Relaxed point defects in CaGeO3 (P-1)

Each is one defect in a periodic cell, named by the atoms that it adds and removes. Nearby atoms may have rearranged, and its site needn't be the most stable one. Unless it was free, the lattice is the bulk crystal's, which may come from another functional.

One interstitial H atom (Ca12Ge12HO36, charge +1), loosely relaxed in r2SCAN:
61
Lattice="-6.3745 -7.337 0.0148 -7.555 0.1545 -7.2583 2.3415 -7.1755 -7.2794" pbc="T T T"
O -10.076 -13.041 -12.97
O -8.312 -8.717 -12.989
Ca -6.304 -10.088 -12.772
Ge -10.95 -11.509 -12.534
O -5.443 -8.004 -12.487
Ge -3.804 -7.452 -12.532
O -10.105 -11.019 -11.084
O -2.823 -7.518 -11.09
Ca -8.293 -12.612 -10.922
O -7.193 -10.605 -10.703
Ca -9.055 -8.933 -10.668
O -8.218 -6.549 -10.679
Ge -7.193 -6.736 -9.278
Ge -6.418 -10.02 -9.238
O -4.708 -9.831 -9.213
O -5.572 -6.14 -9.241
O -6.478 -2.554 -9.248
O -7.262 -8.478 -8.986
Ca -11.972 -7.72 -9.005
Ca -3.831 -7.673 -9.011
Ca -4.734 -4.024 -9.03
O -2.697 -5.487 -8.775
O -10.061 -9.173 -8.612
O -1.903 -9.132 -8.639
O -7.087 -10.869 -7.806
O -8.129 -6.229 -7.81
O 0.01 -6.237 -7.846
Ge -9.549 -5.158 -7.794
O -8.862 -3.521 -7.794
Ge -1.432 -5.171 -7.626
Ge -10.168 -9.254 -6.875
Ge -2.017 -9.149 -6.902
O -2.774 -10.775 -6.697
O -11.626 -8.193 -6.667
O -3.421 -8.025 -6.709
O -4.513 -3.563 -6.719
H -11.012 -5.535 -6.051
O -9.995 -5.3 -6.053
O -1.561 -5.229 -5.894
O -8.92 -8.892 -5.715
Ca -6.879 -10.409 -5.473
Ca -7.721 -6.776 -5.53
Ca 0.334 -6.675 -5.511
O -4.485 -5.908 -5.36
O -6.993 -4.506 -5.384
O -5.1 -11.884 -5.254
O -6.024 -8.308 -5.336
Ge -4.413 -7.673 -5.26
Ge -5.273 -4.32 -5.275
Ca -2.615 -5.455 -3.887
O -4.487 -3.657 -3.858
O -3.432 -7.889 -3.832
O -8.716 -6.71 -3.45
O -1.482 -3.457 -3.412
Ca -3.269 -1.726 -3.424
Ge -7.75 -6.874 -1.992
O -6.126 -6.279 -1.975
Ge -0.636 -2.846 -2.006
Ca -5.317 -4.137 -1.757
O -1.426 -1.287 -1.734
O -3.294 -5.646 -1.617

One interstitial H atom (Ca12Ge12HO36, atomic moments summing to 0.6 μB), relaxed in r2SCAN:
61
Lattice="-6.3745 -7.337 0.0148 -7.555 0.1545 -7.2583 2.3415 -7.1755 -7.2794" pbc="T T T"
O -8.325 -8.716 -12.979
O -10.187 -13.08 -12.753
Ca -6.315 -10.209 -12.768
Ge -10.975 -11.509 -12.512
O -5.457 -8.097 -12.543
Ge -3.833 -7.496 -12.518
Ca -8.349 -12.644 -11.097
O -10.159 -10.927 -11.075
O -2.844 -7.666 -11.086
O -7.225 -10.637 -10.687
Ca -9.028 -8.916 -10.666
O -8.179 -6.579 -10.718
H -7.246 -4.65 -9.776
Ge -6.411 -10.037 -9.256
Ge -7.183 -6.688 -9.272
O -4.693 -9.899 -9.21
O -5.529 -6.141 -9.219
O -6.447 -2.521 -9.217
O -7.179 -8.455 -9.053
Ca -11.946 -7.678 -8.986
Ca -3.823 -7.715 -8.999
Ca -4.681 -4.009 -9.005
O -2.679 -5.508 -8.804
O -10.029 -9.145 -8.602
O -1.902 -9.144 -8.617
O -7.115 -10.846 -7.813
O -8.153 -6.297 -7.812
O 0.041 -6.213 -7.845
O -8.855 -3.542 -7.806
Ge -9.571 -5.187 -7.618
Ge -1.423 -5.168 -7.649
Ge -10.156 -9.191 -6.864
Ge -2.025 -9.202 -6.88
O -2.728 -10.851 -6.697
O -3.484 -8.151 -6.685
O -11.603 -8.121 -6.673
O -4.506 -3.495 -6.694
O -9.694 -5.233 -5.88
O -1.543 -5.228 -5.911
O -8.906 -8.874 -5.698
Ca -6.893 -10.351 -5.502
Ca -7.77 -6.689 -5.499
Ca 0.373 -6.684 -5.541
O -4.379 -5.897 -5.522
O -5.137 -11.824 -5.286
O -6.897 -4.502 -5.296
Ge -5.182 -4.334 -5.258
O -6.039 -8.242 -5.246
Ge -4.412 -7.646 -5.239
Ca -2.554 -5.451 -3.853
O -3.413 -7.802 -3.812
O -4.367 -3.757 -3.818
O -8.754 -6.738 -3.418
O -1.451 -3.416 -3.44
Ca -3.245 -1.738 -3.401
Ge -7.749 -6.895 -1.994
O -6.124 -6.29 -1.995
Ge -0.611 -2.877 -1.992
Ca -5.276 -4.178 -1.736
O -1.402 -1.303 -1.72
O -3.263 -5.653 -1.533

One interstitial H atom (Ca30Ge30HO90, charge -1), relaxed in r2SCAN:
151
Lattice="-9.8965 7.3301 0.0212 -6.9549 -7.4949 7.2911 6.9746 -0.3125 14.5345" pbc="T T T"
O -3.866 1.938 1.355
Ca -1.953 0.5 1.745
Ge -7.526 2.85 2.006
O -10.132 6.268 2.061
Ge -8.508 6.875 2.054
Ca -4.884 1.732 3.414
O -6.706 3.437 3.443
O -5.756 -0.614 3.469
O -2.949 0.469 3.822
O -3.773 3.755 3.839
Ca -3.822 -1.882 3.867
O -11.908 3.747 3.873
Ge -1.947 0.318 5.248
O -0.32 0.917 5.25
O -7.606 -2.853 5.322
Ge -10.09 0.296 5.278
O -8.465 0.902 5.288
Ge -11.085 4.329 5.306
O -9.368 4.486 5.326
Ca -5.868 -4.335 5.529
O -1.978 -1.429 5.535
Ca -6.741 -0.664 5.547
Ca 1.402 -0.647 5.535
Ca -7.612 3.016 5.526
O -10.11 -1.452 5.569
O -5.596 1.529 5.722
O -13.732 1.532 5.77
O -4.83 -2.114 5.925
O -6.581 5.22 5.924
O -9.987 -3.86 6.737
O -11.018 0.801 6.727
O -2.881 0.817 6.691
O -11.767 3.508 6.75
O -3.647 3.514 6.712
Ge -12.474 1.859 6.926
Ge -4.345 1.861 6.887
Ge -13.087 -2.176 7.683
Ge -4.948 -2.177 7.665
Ge -6.701 5.167 7.665
O -5.66 -3.825 7.84
O 1.744 -1.105 7.832
O -7.41 3.517 7.839
O -14.535 -1.112 7.895
O -6.411 -1.126 7.86
O -4.478 1.798 8.619
O -12.6 1.793 8.664
O -11.83 -1.851 8.845
O -3.685 -1.852 8.81
O -5.447 5.503 8.818
O -5.546 -6.203 9.043
Ca -9.812 -3.338 9.044
Ca -10.683 0.344 9.037
Ca -2.552 0.338 9.013
O -7.315 1.122 9.015
O 0.837 1.129 9.002
Ca -3.442 4.008 9.038
Ca -1.68 -3.323 9.063
O -0.814 -1.223 9.229
O -9.817 2.531 9.241
O -1.677 2.541 9.239
O -8.051 -4.794 9.265
Ge -6.335 -4.63 9.297
O -8.967 -1.226 9.294
Ge -7.339 -0.625 9.311
Ge 0.807 -0.621 9.284
Ge -8.101 2.693 9.281
Ge 0.04 2.695 9.27
Ca -3.7 -5.73 10.717
O -5.514 -4.041 10.724
O -6.358 -0.783 10.744
O 1.805 -0.787 10.708
Ca -5.458 1.57 10.708
Ca 2.673 1.555 10.692
O -7.295 3.274 10.72
O -14.464 -0.77 10.773
O -3.576 0.241 11.018
O -2.595 -3.716 11.143
O -11.67 0.307 11.117
O 4.618 0.28 11.097
O -4.393 3.616 11.071
Ca -12.535 -2.038 11.156
Ca -4.358 -1.982 11.168
Ca -6.136 5.271 11.161
H -2.844 2.136 12.425
Ge -10.672 0.164 12.548
Ge -2.592 0.445 12.495
O -9.042 0.744 12.54
O -0.846 0.706 12.536
Ge -3.484 3.993 12.541
Ge -9.91 -3.156 12.568
O -8.195 -3.003 12.598
Ge -1.8 -3.038 12.567
O -0.07 -3.022 12.597
O -1.796 4.402 12.593
O -2.514 -1.441 12.72
Ca -6.422 -4.458 12.802
O -10.705 -1.587 12.828
Ca -7.312 -0.806 12.829
Ca 0.78 -0.838 12.796
Ca -0.111 2.843 12.774
Ca -8.204 2.863 12.806
O -4.274 5.642 12.786
O -4.407 -5.941 13.019
O -6.218 1.387 13.029
O 1.979 1.36 12.992
O -5.405 -2.28 13.21
O 2.729 -2.262 13.191
O -2.484 -3.911 14.005
O -3.631 0.467 14.022
O 4.687 0.596 13.967
O -11.593 0.683 13.994
O -4.304 3.35 14.033
Ge 3.237 1.667 14.147
Ge -3.148 -5.578 14.169
Ge -4.956 1.673 14.206
Ge -5.516 -2.322 14.947
Ge 2.611 -2.32 14.925
O -6.236 -3.97 15.122
O 1.904 -3.968 15.11
O -6.974 -1.266 15.141
O 1.148 -1.273 15.129
O 0.134 3.36 15.101
O -3.277 -5.67 15.909
O -5.077 1.648 15.954
O -4.279 -2.015 16.131
O 3.855 -1.986 16.099
Ca -2.258 -3.472 16.323
Ca -11.268 0.194 16.319
Ca -3.153 0.175 16.285
O -7.895 0.971 16.312
O 0.256 0.975 16.297
Ca -4.032 3.846 16.31
O -0.499 -4.942 16.526
Ge 1.218 -4.788 16.549
O -2.266 2.375 16.503
O -9.538 -1.373 16.553
O -1.408 -1.367 16.597
Ge -7.912 -0.778 16.587
Ge 0.219 -0.774 16.573
O -6.096 -4.226 18
O 2.035 -4.214 17.991
O -6.917 -0.931 18.017
Ca -6.053 1.41 17.993
O -3.171 -3.91 18.398
Ca -4.989 -2.212 18.428
O -4.116 0.14 18.39
Ge -1.336 -7.44 19.814
O 0.263 -6.757 19.821
Ge -2.346 -3.335 19.832
Ca -7.915 -0.976 20.107
O -5.979 -2.421 20.485
